Relaxed crystal structures

MoOBr3 (P42nm), relaxed in r2SCAN+U+rVV10:
{"group": "P4_2nm", "cell": {"a": 11.461, "c": 3.873}, "sites": [["Mo", "4c", 0.1192, 0.1192, 0.09], ["O", "4c", 0.1118, 0.1118, 0.5331], ["Br", "4c", 0.391, 0.391, 0.507], ["Br", "8d", 0.3305, 0.1103, 1.0104]]}

MoOBr2 (C2/m), relaxed in r2SCAN+U+rVV10:
{"group": "C2/m", "cell": {"a": 13.38, "b": 3.719, "c": 7.667, "beta": 106.77}, "sites": [["Mo", "2a", 0, 0, 0], ["Mo", "2c", 0, 0, 0.5], ["O", "4i", 0.0002, 0, 0.2638], ["Br", "4i", 0.3552, 0, 0.4265], ["Br", "4i", 0.3553, 0, 0.9276]]}

MoOBr2 (P42/mcm), relaxed in r2SCAN+U+rVV10:
{"group": "P4_2/mcm", "cell": {"a": 5.392, "c": 12.706}, "sites": [["Mo", "2a", 0, 0, 0], ["Mo", "2c", 0.5, 0.5, 0], ["O", "4i", 0.2628, 0.2628, 0], ["Br", "8o", 0.2508, 0.2508, 0.3567]]}

MoBr3 (Fddd), relaxed in r2SCAN+U+rVV10:
{"group": "Fddd", "origin": 2, "cell": {"a": 7.602, "b": 10.809, "c": 22.63}, "sites": [["Mo", "16g", 0.125, 0.125, 0.7076], ["Br", "16e", 0.867, 0.125, 0.125], ["Br", "32h", 0.6278, 0.3677, 0.0386]]}

MoOBr2 (C2/c), relaxed in r2SCAN+U+rVV10:
{"group": "C2/c", "cell": {"a": 10.796, "b": 10.796, "c": 8.938, "beta": 127.28}, "sites": [["Mo", "4a", 0, 0, 0], ["Mo", "4c", 0.25, 0.25, 0], ["O", "8f", 0.1324, 0.1312, 0.0011], ["Br", "4e", 0, 0.1278, 0.25], ["Br", "4e", 0, 0.6207, 0.25], ["Br", "8f", 0.2532, 0.8728, 0.2492]]}

NbMoO2Br4 (C2/c), relaxed in r2SCAN+U+rVV10:
{"group": "C2/c", "cell": {"a": 10.945, "b": 10.898, "c": 8.944, "beta": 127.25}, "sites": [["Mo", "4a", 0, 0, 0], ["Nb", "4c", 0.25, 0.25, 0], ["O", "8f", 0.1309, 0.1301, -0.0012], ["Br", "4e", 0, 0.1271, 0.25], ["Br", "4e", 0, 0.6193, 0.25], ["Br", "8f", 0.2468, 0.8655, 0.2418]]}

MoOBr2 (C2/c), relaxed in HSE06+D3:
{"group": "C2/c", "cell": {"a": 10.618, "b": 10.599, "c": 8.776, "beta": 127.3}, "sites": [["Mo", "4a", 0, 0, 0], ["Mo", "4c", 0.25, 0.25, 0], ["O", "8f", 0.1303, 0.1299, 0], ["Br", "4e", 0, 0.1293, 0.25], ["Br", "4e", 0, 0.6187, 0.25], ["Br", "8f", 0.2537, 0.8728, 0.2484]]}

K2MoBr6 (P4/mnc), relaxed in r2SCAN+U+rVV10:
{"group": "P4/mnc", "cell": {"a": 6.985, "c": 11.237}, "sites": [["K", "4d", 0, 0.5, 0.25], ["Mo", "2a", 0, 0, 0], ["Br", "4e", 0, 0, 0.2321], ["Br", "8h", 0.1921, 0.3079, 0]]}
